Relaxed structures: Fm-3m TaN(100) on Fm-3m CaO(100)

5 cells of TaN(100) on 4 of CaO(100), with [031] along [011]; the film is strained by −2.3% and −2.3% in the plane and +1.4% along its normal. The learned potential PET-MAD placed the film on the substrate, for up to three pairs of terminations. DFT then relaxed up to 6 Å on each side of the interface, with the rest of the substrate held and the rest of the film rigid, and the same atoms of each slab alone.

The interface (32 Ca, 30 N, 32 O and 30 Ta atoms), relaxed in r2SCAN+rVV10:
124
Lattice="6.7783 0 0 0 6.7783 0 0 0 44.8" pbc="T T F"
Ca 1.696 1.692 6.764
Ca 5.085 1.692 6.764
O -0.001 3.386 6.795
O 3.389 3.386 6.795
Ca 1.696 5.081 6.764
Ca 5.085 5.081 6.764
O -0.001 6.775 6.795
O 3.389 6.775 6.795
O 1.694 1.694 9.14
O 5.083 1.694 9.14
Ca 0.001 3.388 9.13
Ca 3.39 3.388 9.13
O 1.694 5.084 9.14
O 5.083 5.084 9.14
Ca 0.001 6.777 9.13
Ca 3.39 6.777 9.13
O 0 0 11.522
O 3.389 0 11.522
Ca 1.695 1.695 11.522
Ca 5.084 1.695 11.522
O 0 3.389 11.522
O 3.389 3.389 11.522
Ca 1.695 5.084 11.522
Ca 5.084 5.084 11.522
Ca 0 0 13.919
Ca 3.389 0 13.919
O 1.695 1.695 13.919
O 5.084 1.695 13.919
Ca 0 3.389 13.919
Ca 3.389 3.389 13.919
O 1.695 5.084 13.919
O 5.084 5.084 13.919
O 0 0 16.315
O 3.389 0 16.315
Ca 1.695 1.695 16.315
Ca 5.084 1.695 16.315
O 0 3.389 16.315
O 3.389 3.389 16.315
Ca 1.695 5.084 16.315
Ca 5.084 5.084 16.315
Ca 0 0 18.712
Ca 3.389 0 18.712
O 1.695 1.695 18.712
O 5.084 1.695 18.712
Ca 0 3.389 18.712
Ca 3.389 3.389 18.712
O 1.695 5.084 18.712
O 5.084 5.084 18.712
Ca 5.084 5.083 21.047
Ca 1.695 1.694 21.097
Ca 5.084 1.694 21.107
O 3.423 3.408 21.121
O 6.759 3.422 21.121
Ca 1.695 5.083 21.107
O 3.409 6.745 21.121
O 6.745 6.759 21.12
O 1.694 1.694 23.355
O 5.082 1.693 23.371
O 1.696 5.083 23.371
Ca 6.736 0.107 23.534
Ca 3.433 3.281 23.535
Ca 0.109 3.432 23.535
Ca 3.282 6.735 23.534
O 5.088 5.081 24.036
N 5.842 0.362 26.119
N 4.351 3.027 26.135
N 0.371 4.338 26.13
Ta 5.094 5.085 26.137
N 3.036 5.829 26.128
N 1.709 1.696 26.392
Ta 3.798 1.027 26.675
Ta 6.396 2.355 26.678
Ta 2.369 3.787 26.677
Ta 1.039 6.386 26.677
Ta 5.74 0.247 28.569
Ta 1.703 1.696 28.609
Ta 4.449 3.149 28.565
Ta 0.254 4.441 28.567
Ta 3.156 5.732 28.567
N 3.734 1.063 28.853
N 6.453 2.335 28.857
N 2.341 3.726 28.853
N 1.07 6.445 28.856
N 5.094 5.087 29.112
N 5.782 0.348 30.806
N 4.408 3.047 30.81
N 0.357 4.399 30.809
N 3.056 5.773 30.808
N 1.707 1.697 30.886
Ta 3.757 1.016 31.207
Ta 6.434 2.377 31.207
Ta 2.387 3.747 31.208
Ta 5.096 5.087 31.214
Ta 1.026 6.426 31.207
Ta 5.764 0.343 33.173
Ta 1.697 1.698 33.173
Ta 4.408 3.054 33.173
Ta 0.341 4.41 33.173
Ta 3.053 5.765 33.173
N 3.728 1.021 33.459
N 6.44 2.377 33.459
N 2.373 3.732 33.459
N 5.084 5.088 33.459
N 1.017 6.444 33.459
N 5.779 0.346 35.438
N 1.712 1.701 35.438
N 4.424 3.057 35.438
N 0.357 4.413 35.438
N 3.068 5.768 35.438
Ta 3.747 1.022 35.713
Ta 6.459 2.378 35.713
Ta 2.392 3.733 35.713
Ta 5.103 5.089 35.713
Ta 1.036 6.445 35.713
Ta 5.776 0.334 37.652
Ta 1.709 1.689 37.652
Ta 4.42 3.045 37.652
Ta 0.353 4.401 37.652
Ta 3.065 5.756 37.652
N 3.743 1.012 38.03
N 6.454 2.368 38.03
N 2.387 3.724 38.03
N 5.099 5.079 38.03
N 1.032 6.435 38.03

The strained slab of Fm-3m TaN(100) alone (30 N and 30 Ta atoms), relaxed in r2SCAN+rVV10:
60
Lattice="6.7783 0 0 0 6.7783 0 0 0 25.6" pbc="T T F"
N 5.776 0.344 6.895
N 1.709 1.699 6.895
N 4.421 3.055 6.896
N 0.354 4.411 6.896
N 3.065 5.766 6.896
Ta 3.743 1.021 7.313
Ta 6.455 2.377 7.313
Ta 2.388 3.732 7.313
Ta 5.099 5.088 7.313
Ta 1.032 6.444 7.313
Ta 5.774 0.345 9.243
Ta 1.707 1.701 9.243
Ta 4.418 3.057 9.243
Ta 0.351 4.412 9.243
Ta 3.063 5.768 9.243
N 3.74 1.024 9.513
N 6.452 2.379 9.513
N 2.385 3.735 9.513
N 5.096 5.091 9.513
N 1.029 6.446 9.513
N 5.775 0.346 11.469
N 1.708 1.702 11.469
N 4.42 3.058 11.469
N 0.352 4.413 11.469
N 3.064 5.769 11.469
Ta 3.742 1.024 11.844
Ta 6.454 2.38 11.844
Ta 2.386 3.735 11.844
Ta 5.098 5.091 11.844
Ta 1.03 6.447 11.844
Ta 5.765 0.349 13.797
Ta 1.698 1.705 13.797
Ta 4.41 3.061 13.797
Ta 0.343 4.416 13.797
Ta 3.054 5.772 13.797
N 3.73 1.028 14.082
N 6.441 2.383 14.082
N 2.374 3.739 14.082
N 5.085 5.095 14.082
N 1.018 6.45 14.082
N 5.781 0.352 16.061
N 1.714 1.708 16.061
N 4.425 3.064 16.061
N 0.358 4.419 16.061
N 3.07 5.775 16.061
Ta 3.749 1.029 16.337
Ta 6.46 2.384 16.337
Ta 2.393 3.74 16.337
Ta 5.104 5.096 16.337
Ta 1.038 6.451 16.337
Ta 5.777 0.34 18.275
Ta 1.71 1.696 18.275
Ta 4.422 3.051 18.275
Ta 0.355 4.407 18.275
Ta 3.066 5.763 18.275
N 3.744 1.019 18.653
N 6.456 2.375 18.653
N 2.389 3.73 18.653
N 5.1 5.086 18.653
N 1.033 6.442 18.653
